Relaxed structures from a DFT study of a free-standing (111) film of 4 cation layers cut from polar orthorhombic (Pca21) ZrO2; polar axis c, with 4 H2O taken up on each face and 1 × (H⁺ taken off on the positive face and H⁺ added on the negative face) per 46 Å² cell

They can include metastable forms, forms that only their symmetry keeps from distorting, and reference structures, such as a clean host or a free molecule. Many lattices were held, and may come from another functional. Learned potentials proposed many of the starting structures, and made any amorphous part.

A film (16 H, 40 O and 16 Zr atoms), relaxed in r2SCAN+rVV10:
72
Lattice="7.1749 0 0 3.5716 6.3778 0 0 0 30.2" pbc="T T F"
H 3.829 3.812 7.013
O 3.145 4.43 7.294
H 2.318 3.864 7.458
H 5.691 2.624 7.641
O 5.846 1.688 7.836
H 7.554 2.774 7.786
H 5.659 5.333 7.838
H 8.763 5.915 7.883
H 7.313 0.82 8.148
O 8.294 3.191 8.253
O 5.711 4.528 8.37
O 0.816 0.385 8.725
O 8.776 5.776 8.839
O 3.682 2.669 9.248
Zr 3.609 4.806 9.578
Zr 1.877 1.867 9.846
Zr 5.261 1.39 9.851
Zr 7.18 4.567 9.952
O 6.839 2.607 10.326
O 3.378 0.295 10.393
O 9.147 3.838 10.662
O 5.089 4.717 10.882
O 9.971 6.364 10.997
O 4.549 2.103 11.825
O 1.61 1.46 11.85
O 7.269 4.681 12.158
Zr 3.462 0.455 12.595
Zr 5.392 3.716 12.735
Zr 8.855 3.401 12.827
Zr 7.178 0.244 12.865
O 3.351 4.519 13.043
O 6.971 2.304 13.434
O 5.457 5.81 13.575
O 5.162 0.18 13.682
O 2.836 2.021 13.991
O 5.191 3.474 14.832
O 8.185 4.075 14.762
O 7.248 0.303 15.137
Zr 7.044 2.468 15.59
Zr 8.956 5.745 15.635
Zr 3.574 2.265 15.847
Zr 5.232 5.418 15.775
O 3.37 0.128 15.88
O 3.337 4.321 16.34
O 5.429 1.427 16.509
O 1.591 2.146 16.66
O 6.405 4.062 16.983
O 8.751 5.476 17.748
O 4.536 6.097 17.743
O 3.724 2.39 18.154
Zr 3.364 4.475 18.46
Zr 5.192 0.983 18.679
Zr 1.774 1.411 18.682
O 6.835 2.16 18.838
Zr 7.14 4.325 18.844
O 3.295 0.038 19.213
O 8.942 3.463 19.31
O 5.088 4.289 19.822
O 9.865 5.921 19.958
H 6.983 0.038 20.45
H 5.108 5.088 20.37
H 4.923 2.808 20.719
O 1.241 1.011 20.756
O 4.964 1.828 20.793
H 7.845 1.732 21.053
H 8.515 4.677 21.1
O 7.566 4.504 21.223
H 4.274 1.472 21.4
H 2.319 0.733 21.698
H 7.224 5.323 21.653
O 3.16 0.495 22.265
H 2.936 0.636 23.187

A film (16 H, 40 O and 16 Zr atoms), relaxed in r2SCAN+rVV10:
72
Lattice="7.1749 0 0 3.5716 6.3778 0 0 0 30.2" pbc="T T F"
H 2.945 5.156 7.008
H 4.887 1.799 7.13
O 3.4 4.427 7.444
H 7.877 3.233 7.543
H 2.302 3.373 7.506
H 5.85 4.92 7.536
O 5.71 1.857 7.629
H 5.897 2.865 7.708
O 8.697 2.747 7.755
H 0.629 0.495 7.883
O 6.388 4.277 8.009
O 0.989 0.174 8.719
O 8.74 5.787 8.958
O 3.664 2.58 9.291
Zr 3.443 4.759 9.542
Zr 5.269 1.302 9.831
Zr 1.848 1.779 9.83
O 6.965 2.518 9.946
Zr 7.196 4.641 9.927
O 3.338 0.294 10.488
O 9.064 3.794 10.623
O 5.134 4.586 10.698
O 6.526 0.02 11.004
O 4.692 2.033 11.814
O 1.612 1.503 11.875
O 7.235 4.655 12.167
Zr 3.464 0.471 12.62
Zr 5.36 3.738 12.688
Zr 8.835 3.415 12.824
Zr 7.177 0.279 12.877
O 3.368 4.506 12.946
O 6.971 2.319 13.455
O 5.436 5.832 13.558
O 5.173 0.137 13.68
O 2.882 2.051 13.975
O 5.191 3.502 14.825
O 8.217 4.071 14.775
O 7.243 0.31 15.157
Zr 7.039 2.489 15.595
Zr 8.953 5.756 15.648
Zr 3.576 2.287 15.849
Zr 5.229 5.429 15.774
O 3.37 0.14 15.858
O 3.34 4.334 16.353
O 5.42 1.447 16.512
O 1.595 2.15 16.659
O 6.413 4.082 16.985
O 8.752 5.495 17.759
O 4.542 6.106 17.754
O 3.724 2.407 18.165
Zr 3.366 4.491 18.471
Zr 5.191 1.002 18.688
Zr 1.774 1.427 18.684
O 6.835 2.177 18.839
Zr 7.14 4.343 18.851
O 3.295 0.056 19.22
O 8.94 3.48 19.313
O 5.091 4.303 19.833
O 9.866 5.938 19.968
H 5.111 5.104 20.378
H 6.985 0.056 20.459
H 4.925 2.824 20.729
O 1.241 1.031 20.761
O 4.966 1.844 20.803
H 7.848 1.755 21.057
H 8.519 4.707 21.104
O 7.571 4.526 21.228
H 4.275 1.488 21.408
H 2.317 0.754 21.702
H 7.224 5.342 21.659
O 3.158 0.514 22.27
H 2.933 0.656 23.192

A film (16 H, 40 O and 16 Zr atoms), relaxed in r2SCAN+rVV10:
72
Lattice="7.1749 0 0 3.5716 6.3778 0 0 0 30.3" pbc="T T F"
H 3.71 4.193 6.977
O 3.144 4.712 7.551
H 5.411 2.841 7.845
H 5.825 5.137 7.754
O 5.907 2 7.875
H 6.84 2.369 7.938
H 8.881 3.585 7.856
H 0.546 0.406 8.017
H 8.913 5.716 8.01
O 8.209 3.14 8.412
O 5.703 4.587 8.532
O 8.655 5.847 8.939
O 0.689 0.423 8.971
O 3.7 2.614 9.33
Zr 3.582 4.785 9.659
Zr 5.294 1.38 10.028
Zr 1.885 1.876 9.982
Zr 7.179 4.582 10.082
O 6.852 2.605 10.463
O 3.386 0.295 10.574
O 9.168 3.829 10.8
O 5.098 4.669 10.975
O 9.957 6.352 11.144
O 4.579 2.083 11.942
O 1.61 1.462 11.986
O 7.272 4.675 12.294
Zr 3.464 0.448 12.735
Zr 5.396 3.721 12.852
Zr 7.18 0.243 13.002
Zr 8.858 3.4 12.96
O 3.362 4.513 13.169
O 6.974 2.304 13.57
O 5.457 5.807 13.701
O 5.17 0.176 13.818
O 2.85 2.024 14.118
O 8.194 4.073 14.897
O 5.197 3.476 14.963
O 7.254 0.302 15.27
Zr 7.047 2.47 15.722
Zr 8.96 5.745 15.77
Zr 5.236 5.415 15.907
O 3.374 0.127 16.004
Zr 3.58 2.266 15.978
O 3.342 4.321 16.474
O 5.433 1.427 16.643
O 1.596 2.144 16.791
O 6.411 4.064 17.118
O 8.755 5.477 17.883
O 4.541 6.096 17.877
O 3.729 2.391 18.287
Zr 3.368 4.475 18.592
Zr 5.195 0.984 18.815
Zr 1.778 1.412 18.815
O 6.839 2.161 18.972
Zr 7.144 4.326 18.98
O 3.299 0.04 19.347
O 8.946 3.463 19.443
O 5.093 4.289 19.957
O 9.87 5.922 20.092
H 5.111 5.089 20.503
H 6.988 0.039 20.584
O 1.245 1.013 20.89
O 4.967 1.829 20.929
H 4.926 2.81 20.854
H 7.85 1.735 21.186
H 8.523 4.691 21.232
O 7.575 4.511 21.356
H 4.277 1.474 21.536
H 2.322 0.737 21.833
H 7.229 5.327 21.788
O 3.162 0.499 22.401
H 2.937 0.641 23.323
